Relaxed structures: Fm-3m Na2Te(111) on Pnma SnS(100)

3 cells of Na2Te(111) on 4 of SnS(100), with [11-2] along [001]; the film is strained by +3.4% and +0.1% in the plane and −0.9% along its normal. The learned potential PET-MAD placed the film on the substrate, for up to three pairs of terminations. DFT then relaxed up to 6 Å on each side of the interface, with the rest of the substrate held and the rest of the film rigid, and the same atoms of each slab alone.

The interface (30 Na, 32 S, 32 Sn and 15 Te atoms), relaxed in r2SCAN+rVV10:
109
Lattice="0 8.8518 0 -7.9245 -4.4259 0 0 0 53.76" pbc="T T F"
Sn -4.958 -0.457 6.626
Sn -0.996 -0.458 6.626
Sn -4.958 3.968 6.626
Sn -0.996 3.968 6.626
S -6.939 -2.191 6.99
S -6.939 2.235 6.99
S -2.977 2.235 6.99
S -2.977 6.661 6.99
S -4.96 0.009 9.191
S -0.998 0.009 9.191
S -4.96 4.435 9.191
S -0.998 4.435 9.191
Sn -6.944 -2.687 9.539
Sn -6.944 1.739 9.539
Sn -2.982 1.739 9.539
Sn -2.982 6.165 9.539
Sn -4.953 -1.656 12.237
Sn -4.953 2.77 12.237
Sn -0.991 2.769 12.237
Sn -0.991 7.195 12.237
S -6.934 0.069 12.584
S -2.972 0.069 12.584
S -6.934 4.495 12.584
S -2.972 4.495 12.584
S -4.953 -2.144 14.827
S -4.953 2.282 14.827
S -0.991 2.282 14.827
S -0.991 6.708 14.827
Sn -6.934 -3.869 15.174
Sn -6.934 0.557 15.174
Sn -2.972 0.557 15.174
Sn -2.972 4.983 15.174
Sn -4.953 -0.557 17.819
Sn -4.953 3.869 17.819
Sn -0.991 3.869 17.819
Sn -0.991 8.295 17.819
S -6.934 -2.282 18.165
S -6.934 2.144 18.165
S -2.972 2.144 18.165
S -2.972 6.569 18.165
S -4.953 -0.069 20.409
S -0.991 -0.069 20.409
S -4.953 4.356 20.409
S -0.991 4.356 20.409
Sn -6.934 -2.769 20.756
Sn -6.934 1.656 20.756
Sn -2.972 1.656 20.756
Sn -2.972 6.082 20.756
Sn -4.943 -1.715 23.419
Sn -1.022 2.732 23.435
Sn -4.955 2.765 23.403
Sn -0.955 7.164 23.432
S -6.929 4.498 23.743
S -6.934 -0.003 23.769
S -2.962 0.008 23.766
S -2.97 4.489 23.752
S -4.954 2.194 25.951
S -1.016 2.235 26.043
S -0.952 6.647 26.025
S -4.944 -2.174 26.063
Sn -6.892 0.43 26.317
Sn -3.016 0.444 26.33
Sn -2.93 4.937 26.373
Sn -6.954 4.952 26.376
Na -7.502 2.759 28.814
Na -2.082 2.772 28.817
Na -4.807 -1.613 28.861
Te -7.424 -3.121 29.819
Te -4.791 1.323 29.793
Te -2.172 5.732 29.816
Na -7.427 -0.143 30.834
Na -2.166 -0.148 30.833
Na -4.795 4.253 30.829
Na -7.434 -3.153 32.947
Na -4.795 1.274 32.926
Na -2.16 5.698 32.943
Te -7.438 -0.182 33.957
Te -2.155 -0.182 33.957
Te -4.797 4.244 33.957
Na -4.796 -1.644 34.974
Na -7.438 2.782 34.974
Na -2.155 2.782 34.974
Na -7.438 -0.195 37.073
Na -2.155 -0.195 37.073
Na -4.796 4.231 37.073
Te -4.797 -1.657 38.089
Te -7.438 2.769 38.089
Te -2.155 2.769 38.089
Na -7.438 -3.119 39.105
Na -4.796 1.306 39.105
Na -2.155 5.732 39.105
Na -4.796 -1.67 41.204
Na -7.438 2.756 41.204
Na -2.155 2.756 41.204
Te -7.438 -3.132 42.221
Te -4.797 1.294 42.221
Te -2.155 5.719 42.221
Na -7.44 -0.166 43.241
Na -2.157 -0.166 43.241
Na -4.799 4.26 43.241
Na -7.435 -3.135 45.319
Na -4.794 1.291 45.319
Na -2.152 5.717 45.319
Te -7.436 -0.175 46.383
Te -2.153 -0.175 46.383
Te -4.795 4.25 46.383
Na -4.797 -1.634 47.177
Na -7.438 2.792 47.177
Na -2.155 2.792 47.177

The strained slab of Fm-3m Na2Te(111) alone (30 Na and 15 Te atoms), relaxed in r2SCAN+rVV10:
45
Lattice="0 8.8518 0 -7.9245 -4.4259 0 0 0 32" pbc="T T F"
Na -4.794 -1.695 6.913
Na -7.435 2.731 6.913
Na -2.152 2.731 6.913
Te -7.434 -3.155 7.706
Te -4.793 1.27 7.706
Te -2.151 5.696 7.706
Na -7.435 -0.197 8.769
Na -2.152 -0.198 8.769
Na -4.793 4.228 8.769
Na -7.437 -3.171 10.848
Na -4.796 1.255 10.848
Na -2.154 5.681 10.848
Te -7.439 -0.202 11.867
Te -2.156 -0.202 11.867
Te -4.797 4.224 11.867
Na -4.797 -1.664 12.884
Na -7.439 2.762 12.884
Na -2.155 2.762 12.884
Na -7.438 -0.215 14.983
Na -2.155 -0.215 14.983
Na -4.797 4.211 14.983
Te -4.797 -1.677 15.999
Te -7.439 2.749 15.999
Te -2.156 2.749 15.999
Na -7.439 -3.139 17.015
Na -4.797 1.287 17.015
Na -2.155 5.712 17.015
Na -4.797 -1.69 19.114
Na -7.438 2.736 19.114
Na -2.155 2.736 19.114
Te -7.439 -3.152 20.131
Te -4.797 1.274 20.131
Te -2.156 5.7 20.131
Na -7.441 -0.186 21.151
Na -2.158 -0.186 21.151
Na -4.799 4.24 21.151
Na -7.436 -3.154 23.229
Na -4.794 1.272 23.229
Na -2.153 5.697 23.229
Te -7.437 -0.195 24.293
Te -2.154 -0.195 24.293
Te -4.795 4.231 24.293
Na -4.797 -1.653 25.087
Na -7.439 2.772 25.087
Na -2.156 2.772 25.087
